Relaxed point defects in Ge23Hg3 (Pm-3n)

Each is one defect in a periodic cell, named by the atoms that it adds and removes. Nearby atoms may have rearranged, and its site needn't be the most stable one. Unless it was free, the lattice is the bulk crystal's, which may come from another functional.

One interstitial H atom (Ge46HHg6, charge +1), loosely relaxed in HSE06:
53
Lattice="10.5813 0 0 0 10.5813 0 0 0 10.5813" pbc="T T T"
Ge 7.383 1.243 0.011
Ge 5.399 2.684 0.019
Ge 5.3 7.892 0.003
Ge 3.257 9.242 0.006
Hg 7.944 5.249 0.088
H 2.835 1.396 1.219
Ge 10.528 3.301 1.259
Ge 10.565 7.337 1.252
Ge 8.609 8.632 1.939
Ge 8.629 1.942 1.985
Ge 1.928 8.651 1.964
Ge 5.265 4.03 2.079
Ge 5.269 6.509 2.054
Ge 1.742 2.041 2.3
Hg 5.399 0.059 2.67
Ge 10.561 5.308 2.68
Ge 7.214 7.227 3.348
Ge 9.301 10.551 3.274
Ge 7.229 3.34 3.374
Ge 3.337 7.242 3.361
Ge 1.187 10.509 3.368
Ge 3.374 3.381 3.473
Ge 2.023 5.317 4.1
Ge 8.53 5.299 4.066
Ge 7.929 0.007 5.305
Ge 6.554 2.042 5.332
Hg 10.512 2.667 5.255
Ge 4.055 8.526 5.303
Ge 6.531 8.545 5.291
Ge 4.081 2.01 5.359
Hg 0.056 7.92 5.391
Ge 2.663 10.548 5.357
Ge 8.569 5.306 6.542
Ge 2.058 5.282 6.573
Ge 7.249 7.247 7.231
Ge 9.354 0.007 7.335
Ge 3.381 3.353 7.27
Ge 7.274 3.359 7.253
Ge 3.362 7.231 7.257
Ge 1.242 10.576 7.355
Hg 5.22 10.497 7.919
Ge 0.031 5.31 7.962
Ge 5.323 6.533 8.542
Ge 1.946 1.944 8.628
Ge 5.335 4.069 8.554
Ge 1.936 8.611 8.639
Ge 8.638 8.653 8.642
Ge 8.674 1.947 8.653
Ge 0.028 3.26 9.372
Ge 10.563 7.332 9.36
Ge 3.521 1.094 10.271
Hg 2.654 5.339 10.531
Ge 7.314 9.347 10.575

One interstitial H atom (Ge46HHg6, atomic moments summing to 0.6 μB), loosely relaxed in HSE06:
53
Lattice="10.5813 0 0 0 10.5813 0 0 0 10.5813" pbc="T T T"
Ge 3.246 1.221 0.025
Ge 7.32 1.242 0.015
Ge 5.288 2.639 0.032
Ge 3.224 9.32 0.018
Ge 7.298 9.341 0.001
Hg 7.924 5.222 0.065
Ge 10.549 7.307 1.239
Ge 0.006 3.234 1.261
Ge 8.608 8.625 1.937
Ge 1.934 1.91 1.969
Ge 8.628 1.938 1.966
Ge 5.253 6.512 2.037
Ge 1.911 8.607 1.953
Ge 5.265 4.031 2.067
Hg 5.438 0.274 2.479
Ge 10.54 5.261 2.657
Ge 3.296 7.171 3.344
Ge 7.2 7.224 3.342
Ge 1.221 10.547 3.277
Ge 9.323 10.556 3.254
Ge 3.333 3.311 3.378
Ge 7.221 3.329 3.364
H 4.633 9.632 3.644
Ge 1.997 5.237 4.078
Ge 8.514 5.292 4.055
Ge 4.085 8.605 5.158
Ge 4.039 2.01 5.327
Ge 6.521 2.022 5.314
Hg 10.522 2.616 5.27
Ge 6.557 8.502 5.319
Ge 2.599 10.569 5.339
Ge 7.923 10.573 5.283
Hg 0.043 7.926 5.352
Ge 8.554 5.284 6.533
Ge 2.05 5.289 6.554
Ge 7.238 3.344 7.244
Ge 3.348 7.273 7.194
Ge 9.322 0.007 7.335
Ge 3.353 3.34 7.258
Ge 7.251 7.216 7.261
Ge 1.212 0.017 7.357
Ge 0.017 5.305 7.949
Hg 5.229 10.495 7.961
Ge 5.276 6.536 8.528
Ge 5.297 4.053 8.556
Ge 1.943 8.637 8.63
Ge 1.943 1.942 8.666
Ge 8.641 1.947 8.651
Ge 8.628 8.647 8.65
Ge 10.571 7.336 9.341
Ge 0.004 3.258 9.363
Hg 2.641 5.335 10.522
Ge 5.253 7.924 10.57

One interstitial H atom (Ge46HHg6, charge -1), relaxed in HSE06:
53
Lattice="10.5813 0 0 0 10.5813 0 0 0 10.5813" pbc="T T T"
Ge 3.251 1.23 0.026
Ge 7.324 1.25 0.004
Ge 5.301 2.639 0.022
Ge 3.228 9.332 0.026
Ge 7.297 9.349 0.004
Hg 7.924 5.24 0.072
Ge 10.556 7.307 1.249
Ge 0.003 3.238 1.259
Ge 8.612 8.626 1.934
Ge 1.933 1.917 1.962
Ge 8.624 1.941 1.961
Ge 5.249 6.517 2.042
Ge 1.924 8.602 1.966
Ge 5.267 4.033 2.059
Hg 5.501 0.352 2.484
Ge 10.533 5.255 2.673
Ge 9.323 10.559 3.247
Ge 7.198 7.233 3.347
Ge 1.222 10.553 3.278
Ge 3.341 3.302 3.376
Ge 7.215 3.326 3.366
Ge 3.283 7.136 3.356
H 4.565 9.611 3.659
Ge 1.986 5.208 4.093
Ge 8.503 5.293 4.057
Ge 4.112 8.657 5.056
Ge 4.025 1.988 5.328
Ge 6.516 2.007 5.312
Hg 10.545 2.603 5.311
Hg 0.029 7.917 5.338
Ge 6.56 8.477 5.341
Ge 7.921 10.551 5.279
Ge 2.567 10.553 5.352
Ge 8.552 5.281 6.537
Ge 2.071 5.311 6.574
Ge 3.368 7.319 7.149
Ge 7.24 3.333 7.235
Ge 3.361 3.34 7.258
Ge 7.255 7.203 7.281
Ge 9.313 10.576 7.336
Ge 1.194 0.03 7.363
Ge 0.018 5.312 7.948
Hg 5.203 10.466 7.962
Ge 5.244 6.536 8.525
Ge 8.648 1.944 8.639
Ge 5.305 4.052 8.552
Ge 1.965 8.637 8.628
Ge 1.944 1.949 8.667
Ge 8.626 8.637 8.662
Ge 0.004 7.342 9.346
Ge 0.003 3.263 9.355
Hg 2.643 5.31 10.519
Ge 5.253 7.929 10.568
